Relaxed structures from a DFT study of interstitial O near the interface of amorphous Al2O3 on bixbyite In2O3(001)

They can include metastable forms and reference structures, such as a clean host or a free molecule. Learned potentials proposed many of the starting structures, and made any amorphous part.

A periodic cell (Al44In48O139, charge +2), relaxed in r2SCAN:
231
Lattice="10.1571 0 0 0 10.1571 0 0 0 26.5713" pbc="T T T"
O 6.621 4.127 0.006
O 2.124 4.49 0.145
O 3.988 9.342 0.272
In 2.754 7.667 0.889
In 0.342 9.507 0.899
In 0.169 4.939 1.02
In 7.862 2.812 1.132
In 2.732 2.686 1.194
In 5.312 5.406 1.199
In 7.631 7.727 1.16
In 5.326 0.517 1.263
O 0.205 1.276 1.582
O 1.221 6.413 2.065
O 4.24 3.959 2.175
O 6.343 9.072 2.161
O 9.156 1.487 2.308
O 4.018 6.73 2.317
O 9.115 8.73 2.439
O 1.818 9.024 2.363
O 3.683 1.278 2.522
O 8.795 4.226 2.468
O 6.767 6.314 2.487
O 6.527 1.735 2.622
O 1.401 3.66 2.597
In 2.689 5.219 3.304
In 7.792 0.094 3.412
In 0.505 7.74 3.635
In 5.508 7.732 3.677
In 4.93 2.656 3.765
In 10.041 2.833 3.803
In 2.654 0.134 3.96
In 7.781 5.252 4.058
O 3.999 8.711 4.739
O 1.363 1.727 4.816
O 6.455 3.681 4.814
O 1.732 6.35 4.843
O 9.105 6.84 4.78
O 8.75 1.289 4.888
O 3.671 4.127 4.88
O 6.768 9.17 4.88
O 6.324 6.438 5.228
O 1.248 9.125 5.169
O 4.092 1.321 5.255
O 9.188 4.083 5.295
In 0.16 0.501 6.228
In 2.704 2.701 6.236
In 5.223 4.9 6.242
In 0.165 5.622 6.241
In 2.676 7.782 6.206
In 7.755 7.78 6.234
In 5.211 9.968 6.227
In 7.762 2.701 6.251
O 6.325 1.368 7.181
O 1.276 4.06 7.188
O 4.101 6.446 7.183
O 9.188 9.128 7.174
O 3.631 9.21 7.535
O 1.718 1.287 7.57
O 9.118 1.74 7.64
O 6.799 4.14 7.559
O 8.735 6.372 7.554
O 1.342 6.84 7.635
O 6.408 8.758 7.63
O 4.031 3.67 7.662
In 7.753 0.177 8.409
In 2.689 5.253 8.432
In 0.502 2.72 8.761
In 5.573 2.719 8.787
In 4.862 7.802 8.757
In 9.954 7.802 8.771
In 2.679 0.18 9.107
In 7.771 5.262 9.101
O 6.421 6.842 9.843
O 6.797 1.299 9.938
O 4.014 1.752 9.927
O 9.122 3.686 9.865
O 1.332 8.776 9.884
O 8.725 9.229 9.939
O 1.716 4.144 9.977
O 3.637 6.397 9.958
O 1.254 1.383 10.348
O 6.37 4.083 10.308
O 9.196 6.453 10.332
O 4.092 9.17 10.31
In 5.196 0.551 11.321
In 2.678 2.701 11.345
In 7.798 2.733 11.275
In 0.15 4.901 11.303
In 5.253 5.628 11.284
In 2.683 7.841 11.295
In 7.73 7.811 11.284
In 0.124 10.017 11.304
O 4.135 4.06 12.174
O 6.286 9.155 12.23
O 1.242 6.453 12.333
O 9.192 1.396 12.372
O 6.428 1.837 12.618
O 8.769 4.142 12.647
O 6.802 6.387 12.623
O 9.099 8.783 12.648
O 4.031 6.904 12.68
O 1.686 9.216 12.656
O 3.625 1.338 12.846
O 1.375 3.677 12.766
In 7.684 0.165 13.413
In 2.74 5.301 13.388
In 4.935 2.783 13.827
In 0.418 7.762 13.796
In 10 2.758 13.924
In 5.501 7.792 13.918
In 7.894 5.334 14.158
In 2.551 0.106 14.271
O 3.931 4.373 14.831
O 8.93 7.015 14.89
O 6.978 8.994 14.867
O 4.15 9.095 15.005
O 1.072 1.454 15.099
O 6.728 3.607 15.054
O 8.685 1.15 15.191
O 5.81 1.29 15.173
O 2.104 6.319 15.234
O 6.131 6.205 15.268
O 9.364 4.194 15.366
O 1.105 8.941 15.438
Al 7.266 2.039 15.773
Al 7.989 8.108 15.937
Al 4.766 0.217 16.064
Al 10.132 0.207 16.095
Al 5.981 4.747 16.212
O 3.35 1.238 16.303
Al 3.091 4.998 16.289
O 1.646 3.929 16.44
Al 1.707 7.38 16.643
Al 1.903 2.136 16.754
Al 0.087 4.81 16.75
O 9.116 9.087 16.919
O 4.628 4.109 17.155
O 0.167 6.543 17.233
O 7.024 7.645 17.334
O 7.442 4.891 17.352
O 0.602 1.119 17.538
O 7.332 2.109 17.541
O 5.634 9.997 17.519
O 3.025 6.268 17.583
O 1.427 8.579 17.987
Al 9.833 8.126 18.329
Al 8.009 3.526 18.4
O 9.782 3.991 18.364
Al 7.441 6.316 18.365
O 2.408 2.815 18.521
Al 5.856 8.441 18.468
Al 4.132 3.225 18.581
Al 6.543 0.873 18.689
O 4.177 8.224 18.95
O 5.935 6.504 19.229
Al 0.721 0.705 19.266
Al 3.783 6.418 19.28
Al 2.565 8.757 19.293
O 5.015 1.846 19.386
O 8.748 6.95 19.417
Al 1.071 3.578 19.46
O 6.829 9.43 19.558
O 9.727 9.506 19.622
O 6.91 3.944 19.704
O 4.185 4.582 19.699
O 2.42 0.284 19.764
O 7.712 1.462 20.027
O 2.176 7.247 20.109
O 0.255 2.165 20.194
O 1.795 4.703 20.627
Al 5.868 5.281 20.587
Al 8.217 9.855 20.644
Al 3.918 1.002 20.75
Al 6.462 2.56 20.879
O 4.369 6.344 21.186
Al 8.462 6.8 21.219
Al 1.51 6.295 21.424
O 3.068 2.413 21.522
Al 3.587 4.206 21.466
Al 9.25 2.269 21.589
O 5.545 1.188 21.714
O 7.191 5.723 21.736
O 3.71 9.476 21.746
O 5.403 3.916 21.77
O 7.854 8.393 21.78
O 9.952 6.138 21.939
O 9.122 0.538 22.041
O 7.737 2.981 22.069
Al 3.964 7.726 22.169
O 0.156 3.375 22.547
O 2.332 7.268 22.726
Al 1.842 2.785 22.883
O 1.462 0.917 22.955
Al 6.834 4.202 23.05
O 2.781 4.457 23.05
Al 2.921 10.139 23.169
Al 9.864 4.937 23.35
Al 6.956 8.309 23.331
Al 10.133 0.039 23.395
Al 5.739 1.152 23.449
O 5.213 7.795 23.481
O 0.074 8.514 23.915
O 6.912 10.009 24.016
O 4.12 0.875 24.099
O 6.167 2.699 24.142
O 8.309 4.67 24.119
O 5.918 5.317 24.213
O 7.867 7.27 24.402
Al 1.726 7.609 24.436
O 0.814 5.812 24.477
O 1.632 3.04 24.646
O 2.557 9.218 24.577
O 9.518 0.984 24.826
Al 2.398 4.752 24.898
Al 4.878 6.613 24.859
Al 7.41 5.675 25.345
O 3.154 6.705 25.286
Al 9.402 7.642 25.309
Al 7.952 0.32 25.409
Al 0.514 2.132 25.634
Al 5.378 3.151 25.629
O 4.17 4.469 25.565
Al 3.319 0.356 25.695
O 0.911 7.893 26.222
O 6.008 6.774 26.284
O 8.617 9.047 26.265
O 1.779 1.064 26.394
O 4.354 1.904 26.453
O 9.636 3.24 26.528
O 8.777 6.283 26.522
O 7.035 1.217 26.553

A periodic cell (Al44In48O139), relaxed in r2SCAN:
231
Lattice="10.1571 0 0 0 10.1571 0 0 0 26.5713" pbc="T T T"
O 6.469 4.079 0.046
O 1.961 4.487 0.236
O 3.899 9.481 0.313
In 2.737 7.739 0.908
In 0.328 9.711 0.977
In 7.806 2.789 1.051
In 0.107 4.964 1.08
In 7.631 7.772 1.126
In 5.285 0.59 1.226
In 2.668 2.779 1.248
In 5.358 5.455 1.245
O 8.985 1.065 1.68
O 1.221 6.447 2.107
O 6.318 9.106 2.121
O 4.222 4.042 2.202
O 0.156 1.296 2.329
O 4.043 6.802 2.338
O 1.817 9.086 2.383
O 3.646 1.354 2.533
O 8.754 4.109 2.493
O 6.819 6.351 2.504
O 9.117 8.679 2.451
O 6.485 1.769 2.599
O 1.425 3.741 2.72
In 7.8 0.125 3.318
In 2.708 5.295 3.322
In 0.508 7.77 3.626
In 5.531 7.78 3.663
In 4.919 2.701 3.751
In 10.069 2.826 3.805
In 2.648 0.172 3.963
In 7.799 5.249 4.053
O 8.759 1.318 4.795
O 6.457 3.701 4.816
O 9.122 6.832 4.792
O 4.015 8.746 4.751
O 1.395 1.75 4.892
O 3.688 4.167 4.911
O 1.747 6.388 4.879
O 6.8 9.209 4.854
O 6.332 6.462 5.226
O 1.256 9.142 5.185
O 4.118 1.352 5.261
O 9.199 4.088 5.31
In 0.164 0.521 6.206
In 7.766 2.703 6.215
In 5.238 4.925 6.242
In 0.178 5.635 6.237
In 2.685 7.81 6.211
In 7.769 7.799 6.206
In 5.229 9.983 6.203
In 2.729 2.721 6.251
O 6.342 1.377 7.176
O 1.286 4.078 7.201
O 4.108 6.463 7.193
O 9.196 9.144 7.164
O 3.649 9.229 7.542
O 1.726 1.298 7.596
O 9.122 1.747 7.609
O 6.809 4.141 7.553
O 8.74 6.39 7.555
O 1.351 6.855 7.65
O 6.419 8.768 7.616
O 4.043 3.688 7.684
In 7.763 0.183 8.396
In 2.691 5.266 8.436
In 0.508 2.72 8.754
In 5.584 2.719 8.781
In 4.873 7.813 8.75
In 9.955 7.809 8.765
In 2.682 0.18 9.112
In 7.779 5.262 9.088
O 6.423 6.84 9.829
O 6.802 1.293 9.937
O 4.024 1.747 9.927
O 9.122 3.673 9.856
O 1.334 8.774 9.891
O 8.727 9.23 9.931
O 1.721 4.143 9.979
O 3.642 6.401 9.961
O 6.379 4.079 10.302
O 9.2 6.448 10.327
O 4.094 9.165 10.316
O 1.251 1.38 10.359
In 5.198 0.545 11.326
In 2.683 2.692 11.344
In 7.792 2.722 11.277
In 0.144 4.888 11.297
In 5.254 5.619 11.276
In 2.686 7.833 11.301
In 7.731 7.805 11.277
In 0.124 10.011 11.31
O 4.145 4.044 12.161
O 6.286 9.143 12.228
O 1.238 6.439 12.33
O 9.178 1.38 12.376
O 6.425 1.825 12.631
O 8.756 4.129 12.631
O 6.805 6.377 12.6
O 9.098 8.777 12.64
O 1.358 3.658 12.748
O 4.031 6.884 12.679
O 1.684 9.197 12.662
O 3.625 1.31 12.839
In 7.673 0.138 13.432
In 2.736 5.279 13.372
In 0.401 7.741 13.797
In 4.923 2.743 13.855
In 9.994 2.735 13.916
In 5.517 7.751 13.928
In 7.869 5.315 14.145
In 2.567 0.068 14.281
O 3.815 4.252 14.803
O 8.916 6.988 14.866
O 6.98 8.964 14.885
O 4.158 9.037 14.997
O 1.064 1.413 15.073
O 6.716 3.571 15.078
O 8.682 1.127 15.197
O 5.803 1.236 15.195
O 6.102 6.146 15.246
O 2.129 6.291 15.231
O 9.337 4.169 15.33
O 1.107 8.904 15.442
Al 7.251 2 15.78
Al 8.001 8.075 15.949
Al 4.782 0.131 16.084
Al 10.136 0.174 16.087
O 3.347 1.163 16.255
Al 6.029 4.741 16.251
Al 3.053 4.93 16.273
O 1.599 3.87 16.407
Al 1.917 2.089 16.717
Al 0.054 4.776 16.715
Al 1.677 7.313 16.653
O 9.137 9.062 16.922
O 4.631 4.088 17.109
O 0.117 6.508 17.192
O 7.466 4.87 17.382
O 7.064 7.596 17.353
O 0.632 1.075 17.522
O 7.304 2.053 17.546
O 2.857 6.125 17.622
O 5.578 9.886 17.577
O 1.467 8.504 18.017
O 9.764 3.932 18.307
Al 8.001 3.465 18.403
Al 7.592 6.312 18.395
Al 9.87 8.124 18.355
O 2.453 2.769 18.455
Al 4.174 3.19 18.546
Al 5.854 8.285 18.571
Al 6.519 0.801 18.705
O 4.143 7.99 18.976
Al 0.76 0.692 19.258
Al 1.094 3.576 19.341
Al 2.6 8.708 19.349
O 5.019 1.806 19.369
Al 3.36 6.212 19.383
O 6.207 6.582 19.389
O 8.903 6.941 19.442
O 4.284 4.555 19.643
O 6.821 9.395 19.592
O 9.745 9.522 19.603
O 6.928 3.897 19.706
O 2.462 0.263 19.75
O 7.727 1.436 20.026
O 0.303 2.177 20.15
O 1.878 4.868 20.241
O 2.104 7.314 20.291
Al 5.94 5.301 20.583
Al 8.239 9.817 20.651
Al 3.936 1.003 20.758
Al 6.484 2.552 20.899
O 4.29 6.252 21.202
Al 8.566 6.769 21.246
Al 3.687 4.231 21.408
Al 9.251 2.252 21.532
O 3.099 2.466 21.494
Al 1.657 6.151 21.626
O 5.541 1.205 21.719
O 7.308 5.66 21.721
O 5.444 3.93 21.771
O 7.899 8.357 21.787
O 3.736 9.486 21.756
O 9.167 0.525 22.004
O 10.049 6.103 21.992
O 7.752 2.933 22.09
Al 3.99 7.711 22.177
O 0.139 3.378 22.468
O 2.486 4.662 22.679
Al 1.815 2.842 22.789
O 1.489 0.963 22.926
O 2.406 7.33 22.851
Al 6.934 4.223 23.067
Al 2.935 10.15 23.183
Al 6.948 8.279 23.332
Al -0.001 0.073 23.39
Al 9.947 4.932 23.385
Al 5.744 1.173 23.465
O 5.22 7.733 23.471
O 0.115 8.564 23.931
O 6.909 10.006 23.974
O 4.113 0.923 24.101
O 6.159 2.726 24.141
O 6.119 5.384 24.145
O 8.427 4.643 24.16
O 7.952 7.333 24.404
O 0.846 5.866 24.544
Al 1.764 7.699 24.52
O 1.627 3.144 24.569
O 2.509 9.341 24.636
O 9.485 1.051 24.771
Al 4.829 6.357 24.86
Al 2.307 4.838 25.112
O 4.086 4.586 25.234
Al 7.476 5.765 25.256
Al 9.447 7.728 25.348
Al 7.93 0.341 25.382
O 3.146 6.821 25.446
Al 5.238 3.278 25.529
Al 0.459 2.243 25.568
Al 3.242 0.481 25.721
O 6.012 6.743 26.267
O 0.892 8.02 26.285
O 8.62 9.107 26.265
O 4.21 2.03 26.419
O 1.61 1.143 26.459
O 6.92 1.189 26.485
O 8.787 6.319 26.533
O 9.596 3.239 26.559

A periodic cell (Al44In48O139, charge -2), relaxed in r2SCAN:
231
Lattice="10.1571 0 0 0 10.1571 0 0 0 26.5713" pbc="T T T"
O 8.794 6.323 0.007
O 6.62 4.09 0.052
O 3.884 9.49 0.249
O 2.07 4.751 0.464
In 2.662 7.822 0.924
In 7.972 2.674 0.995
In 0.075 4.943 1.026
In 0.208 9.873 0.999
In 2.688 2.79 1.112
In 7.574 7.76 1.141
In 5.273 0.594 1.178
In 5.272 5.414 1.157
O 9.315 1.239 2.079
O 6.257 9.105 2.128
O 4.203 4.019 2.205
O 1.095 6.439 2.193
O 3.96 6.8 2.296
O 8.746 4.111 2.44
O 1.696 9.197 2.409
O 3.653 1.341 2.502
O 6.735 6.314 2.496
O 9.032 8.686 2.483
O 6.506 1.755 2.577
O 1.388 3.56 2.658
In 2.605 5.234 3.232
In 7.788 0.137 3.287
In 9.966 2.662 3.645
In 5.483 7.747 3.629
In 0.443 7.79 3.638
In 4.909 2.676 3.706
In 2.653 0.17 3.953
In 7.773 5.215 4.002
O 3.988 8.724 4.748
O 1.33 1.699 4.837
O 6.428 3.674 4.812
O 9.078 6.804 4.797
O 6.771 9.192 4.846
O 8.724 1.266 4.857
O 3.637 4.143 4.878
O 1.725 6.344 4.88
O 9.192 4.032 5.234
O 6.297 6.437 5.218
O 1.238 9.112 5.211
O 4.089 1.339 5.256
In 0.139 0.496 6.209
In 2.674 2.715 6.195
In 7.764 2.696 6.205
In 5.198 4.895 6.205
In 0.147 5.588 6.194
In 2.66 7.77 6.193
In 7.733 7.776 6.187
In 5.215 9.964 6.184
O 6.325 1.36 7.176
O 1.252 4.053 7.202
O 4.092 6.437 7.199
O 9.169 9.12 7.176
O 6.786 4.126 7.55
O 3.631 9.203 7.542
O 1.711 1.287 7.583
O 9.104 1.732 7.636
O 8.721 6.364 7.551
O 6.399 8.749 7.621
O 4.01 3.662 7.664
O 1.327 6.821 7.65
In 7.743 0.165 8.397
In 2.672 5.248 8.428
In 4.854 7.795 8.748
In 0.493 2.704 8.757
In 5.565 2.708 8.766
In 9.941 7.788 8.758
In 2.672 0.169 9.102
In 7.759 5.251 9.085
O 6.411 6.838 9.847
O 6.788 1.287 9.938
O 4.011 1.74 9.932
O 9.111 3.668 9.868
O 1.324 8.759 9.901
O 8.718 9.219 9.942
O 1.707 4.132 9.986
O 3.625 6.391 9.97
O 6.361 4.073 10.303
O 9.187 6.437 10.333
O 4.086 9.16 10.323
O 1.244 1.364 10.36
In 5.192 0.541 11.338
In 7.785 2.717 11.284
In 0.133 4.884 11.312
In 5.246 5.619 11.29
In 2.681 7.832 11.319
In 7.732 7.799 11.298
In 0.121 9.994 11.326
In 2.672 2.687 11.352
O 4.126 4.051 12.17
O 6.289 9.145 12.246
O 9.179 1.374 12.387
O 1.228 6.441 12.351
O 6.415 1.83 12.626
O 8.75 4.125 12.646
O 6.8 6.374 12.622
O 4.03 6.885 12.7
O 9.11 8.761 12.664
O 1.692 9.202 12.692
O 1.346 3.649 12.758
O 3.61 1.317 12.851
In 2.715 5.285 13.4
In 7.678 0.134 13.456
In 4.912 2.761 13.861
In 0.434 7.75 13.862
In 9.994 2.727 13.955
In 5.518 7.748 13.966
In 7.884 5.324 14.171
In 2.559 0.091 14.331
O 3.782 4.247 14.817
O 8.936 6.992 14.896
O 7 8.95 14.903
O 4.174 9.065 15.008
O 6.703 3.6 15.052
O 8.684 1.147 15.205
O 5.809 1.243 15.155
O 1.061 1.436 15.152
O 9.348 4.173 15.35
O 6.12 6.154 15.29
O 2.125 6.328 15.258
O 1.13 8.94 15.492
Al 7.246 2.034 15.75
Al 8.027 8.079 15.984
Al 4.796 0.164 16.095
Al 0.013 0.198 16.184
O 3.36 1.194 16.278
Al 6.087 4.743 16.307
Al 3.065 4.949 16.302
O 1.601 3.894 16.455
Al 1.927 2.103 16.818
Al 0.023 4.749 16.789
Al 1.701 7.3 16.751
O 9.155 9.075 16.949
O 4.651 4.118 17.124
O 0.139 6.485 17.242
O 7.528 4.845 17.405
O 7.127 7.605 17.406
O 7.225 2.127 17.482
O 5.657 9.929 17.549
O 0.66 1.075 17.642
O 2.967 6.183 17.627
O 1.451 8.498 18.104
O 9.765 3.885 18.373
Al 9.85 8.154 18.417
O 2.46 2.824 18.499
Al 7.58 6.265 18.45
Al 4.171 3.259 18.578
Al 8.002 3.356 18.552
Al 5.917 8.373 18.585
Al 6.505 0.901 18.686
O 4.183 8.135 18.93
O 6.138 6.62 19.348
O 5.013 1.872 19.352
Al 1.085 3.553 19.428
Al 3.646 6.389 19.364
Al 2.612 8.742 19.444
Al 0.81 0.673 19.461
O 8.882 6.95 19.491
O 6.832 9.529 19.634
O 9.694 9.558 19.631
O 2.584 0.325 19.664
O 6.905 4.08 19.721
O 4.231 4.622 19.683
O 7.735 1.699 19.832
O 2.213 7.214 20.232
O 0.329 2.188 20.293
O 1.82 4.72 20.459
Al 5.938 5.423 20.675
Al 8.249 9.886 20.71
Al 4.014 0.996 20.778
Al 6.543 2.683 20.899
O 4.439 6.437 21.178
Al 8.617 6.829 21.311
Al 3.647 4.152 21.395
O 3.107 2.392 21.616
Al 1.712 6.149 21.62
O 5.66 1.29 21.676
Al 9.378 2.372 21.738
O 3.904 9.53 21.734
O 5.446 3.994 21.779
O 7.309 5.777 21.79
O 7.925 8.412 21.825
O 1.297 9.806 21.947
O 7.839 3.109 22.041
O 10.093 6.155 22.049
O 9.005 0.672 22.064
Al 4.032 7.8 22.236
O 0.239 3.49 22.677
O 2.678 4.702 22.775
O 2.456 7.288 22.83
Al 2.661 0.066 22.986
Al 1.949 3.008 23.059
Al 6.951 4.279 23.095
Al 0.103 0.003 23.218
Al 5.678 1.176 23.436
Al 6.959 8.288 23.371
Al 9.973 5.048 23.498
O 5.244 7.735 23.548
O 1.402 1.366 23.661
O 4.023 0.958 23.973
O 0.071 8.545 24.018
O 6.825 10.001 23.989
O 6.161 2.732 24.114
O 8.429 4.694 24.2
O 6.091 5.365 24.204
Al 1.734 7.747 24.433
O 7.937 7.338 24.466
O 2.54 9.322 24.515
O 0.837 5.99 24.654
O 9.421 0.981 24.765
O 1.782 3.435 24.814
Al 4.862 6.444 24.895
Al 7.913 0.31 25.338
Al 0.58 2.138 25.317
Al 2.395 5.056 25.33
Al 7.467 5.754 25.327
O 3.131 6.85 25.415
Al 9.457 7.747 25.42
Al 3.233 0.447 25.58
Al 5.342 3.317 25.554
O 4.206 4.698 25.592
O 6.037 6.788 26.304
O 8.564 9.112 26.329
O 4.275 2.039 26.366
O 0.875 8.145 26.39
O 1.659 1.16 26.473
O 6.954 1.171 26.492
O 9.75 3.149 26.482

A periodic cell (Al44In48O139, charge +1, net moment 1 μB), relaxed in r2SCAN:
231
Lattice="10.1571 0 0 0 10.1571 0 0 0 26.5713" pbc="T T T"
O 1.627 1.102 0.02
O 6.679 4.124 0.037
O 2.098 4.519 0.1
O 1.211 8.564 0.121
O 3.967 9.389 0.362
In 0.226 5.035 0.959
In 2.769 2.801 1.167
In 7.967 2.788 1.163
In 5.319 5.442 1.181
In 7.64 7.759 1.181
In 5.305 0.576 1.306
In 2.789 7.943 1.339
In 0.187 9.982 1.258
O 9.294 1.346 2.163
O 4.255 4.034 2.195
O 1.257 6.502 2.157
O 6.346 9.123 2.165
O 8.845 4.236 2.473
O 6.783 6.338 2.498
O 4.07 6.772 2.457
O 9.083 8.72 2.523
O 3.693 1.359 2.579
O 6.542 1.796 2.609
O 1.423 3.673 2.596
O 1.716 9.297 2.611
In 7.821 0.186 3.397
In 2.676 5.242 3.352
In 10.036 2.78 3.716
In 0.494 7.807 3.736
In 5.578 7.778 3.73
In 4.949 2.718 3.775
In 2.709 0.243 4.117
In 7.824 5.265 4.05
O 6.479 3.718 4.827
O 9.118 6.853 4.825
O 4.039 8.762 4.783
O 8.783 1.334 4.89
O 1.374 1.79 4.868
O 3.691 4.17 4.91
O 1.749 6.389 4.898
O 6.815 9.228 4.893
O 4.143 1.395 5.324
O 9.235 4.087 5.273
O 6.368 6.466 5.255
O 1.279 9.158 5.303
In 0.172 0.55 6.267
In 7.805 2.743 6.255
In 2.717 2.761 6.276
In 5.256 4.938 6.262
In 0.178 5.628 6.262
In 2.703 7.812 6.254
In 7.781 7.813 6.257
In 5.255 10.003 6.256
O 6.369 1.404 7.195
O 1.291 4.091 7.229
O 4.13 6.477 7.209
O 9.199 9.161 7.202
O 1.746 1.328 7.603
O 6.826 4.166 7.57
O 8.756 6.394 7.575
O 3.668 9.248 7.566
O 9.139 1.775 7.665
O 4.056 3.714 7.691
O 1.362 6.853 7.673
O 6.433 8.785 7.652
In 7.778 0.205 8.431
In 2.705 5.284 8.463
In 0.521 2.744 8.793
In 5.594 2.739 8.797
In 4.885 7.831 8.78
In 9.97 7.822 8.789
In 2.694 0.203 9.127
In 7.789 5.283 9.117
O 6.436 6.857 9.847
O 4.03 1.773 9.937
O 9.133 3.703 9.883
O 1.347 8.799 9.895
O 6.809 1.318 9.952
O 1.733 4.164 10.004
O 3.656 6.421 9.978
O 8.739 9.247 9.956
O 6.384 4.099 10.318
O 9.211 6.471 10.347
O 4.101 9.188 10.331
O 1.264 1.399 10.372
In 5.206 0.567 11.333
In 7.805 2.747 11.291
In 0.154 4.914 11.32
In 5.268 5.642 11.296
In 7.74 7.823 11.297
In 2.692 7.857 11.31
In 0.131 10.03 11.322
In 2.688 2.713 11.361
O 4.147 4.07 12.177
O 6.29 9.163 12.228
O 1.251 6.464 12.332
O 9.193 1.406 12.383
O 6.432 1.847 12.626
O 6.816 6.394 12.616
O 8.773 4.153 12.656
O 4.036 6.91 12.689
O 9.104 8.797 12.66
O 1.686 9.22 12.662
O 1.379 3.685 12.78
O 3.625 1.343 12.851
In 7.679 0.165 13.424
In 2.747 5.309 13.387
In 4.935 2.784 13.834
In 0.405 7.751 13.802
In 9.998 2.764 13.932
In 5.51 7.782 13.93
In 7.882 5.336 14.169
In 2.546 0.104 14.276
O 3.923 4.368 14.83
O 8.929 7 14.894
O 6.966 8.998 14.87
O 6.722 3.599 15.049
O 4.142 9.086 15.001
O 1.06 1.446 15.095
O 8.676 1.145 15.194
O 5.796 1.294 15.173
O 2.08 6.305 15.222
O 6.125 6.194 15.26
O 9.35 4.177 15.375
O 1.099 8.936 15.429
Al 7.255 2.034 15.771
Al 7.972 8.092 15.922
Al 4.76 0.209 16.052
Al 10.118 0.191 16.087
Al 5.958 4.74 16.195
O 3.335 1.221 16.295
Al 3.079 4.979 16.282
O 1.636 3.916 16.439
Al 1.7 7.366 16.631
Al 1.889 2.119 16.748
Al 0.077 4.798 16.75
O 9.106 9.068 16.904
O 4.617 4.08 17.147
O 0.173 6.524 17.244
O 7.425 4.877 17.34
O 7.009 7.643 17.327
O 0.584 1.103 17.529
O 7.322 2.092 17.539
O 5.62 9.991 17.509
O 3.04 6.264 17.551
O 1.411 8.579 17.958
Al 7.409 6.305 18.343
Al 9.819 8.099 18.308
Al 7.99 3.517 18.388
O 9.765 3.97 18.358
Al 5.84 8.438 18.446
O 2.394 2.78 18.508
Al 4.12 3.189 18.568
Al 6.526 0.861 18.685
O 4.168 8.215 18.944
O 5.896 6.467 19.197
Al 0.708 0.671 19.253
Al 3.789 6.395 19.253
Al 2.547 8.726 19.264
O 4.999 1.811 19.378
Al 1.053 3.538 19.444
O 8.715 6.932 19.394
O 6.81 9.413 19.547
O 9.711 9.477 19.608
O 2.401 0.245 19.75
O 6.883 3.914 19.687
O 4.16 4.548 19.682
O 7.693 1.437 20.029
O 2.149 7.191 20.027
O 0.233 2.131 20.177
O 1.766 4.658 20.612
Al 5.845 5.25 20.571
Al 8.204 9.835 20.629
Al 3.896 0.955 20.745
Al 6.447 2.537 20.881
O 4.346 6.32 21.155
Al 8.42 6.777 21.192
Al 1.456 6.264 21.345
Al 3.568 4.154 21.441
O 3.045 2.363 21.481
Al 9.235 2.241 21.577
O 5.519 1.161 21.715
O 7.148 5.716 21.717
O 3.69 9.449 21.74
O 5.387 3.884 21.752
O 7.836 8.378 21.755
O 9.906 6.087 21.875
O 9.101 0.518 22.03
O 7.735 2.987 22.048
Al 3.93 7.693 22.13
O 0.161 3.299 22.562
O 2.257 7.28 22.606
Al 1.865 2.728 22.881
O 1.458 0.857 22.951
O 2.818 4.359 23.028
Al 6.803 4.185 23.051
Al 2.894 10.05 23.193
Al 9.831 4.878 23.291
Al 6.922 8.321 23.29
Al 10.104 0.035 23.395
O 5.195 7.801 23.42
Al 5.676 1.119 23.453
O 0.004 8.52 23.913
O 6.885 10.004 24.004
O 4.074 0.798 24.142
O 6.16 2.657 24.119
O 8.289 4.663 24.097
O 5.891 5.279 24.23
O 0.853 5.668 24.331
Al 1.711 7.44 24.338
O 7.775 7.272 24.39
O 2.516 9.116 24.593
O 1.734 2.926 24.654
O 9.487 1.02 24.807
Al 4.891 6.623 24.792
Al 2.47 4.717 24.861
O 3.174 6.517 25.004
Al 9.256 7.72 25.271
Al 7.908 0.371 25.391
Al 7.375 5.632 25.351
Al 0.501 2.17 25.604
O 4.264 4.32 25.575
Al 3.201 0.302 25.747
Al 5.513 3.005 25.706
O 0.779 7.367 26.004
O 5.943 6.794 26.273
O 8.582 9.116 26.29
O 6.931 1.345 26.457
O 4.287 1.873 26.472
O 8.69 6.301 26.518
O 9.684 3.235 26.566
